Relaxed crystal structures

Al2S3 (Cmc21), relaxed in HSE06:
{"group": "Cmc2_1", "cell": {"a": 11.304, "b": 6.56, "c": 6.058}, "sites": [["Al", "8b", 0.1595, 0.1668, 0.4335], ["S", "4a", 0, 0.3117, 0.5598], ["S", "8b", 0.3239, 0.3382, 0.5563]]}
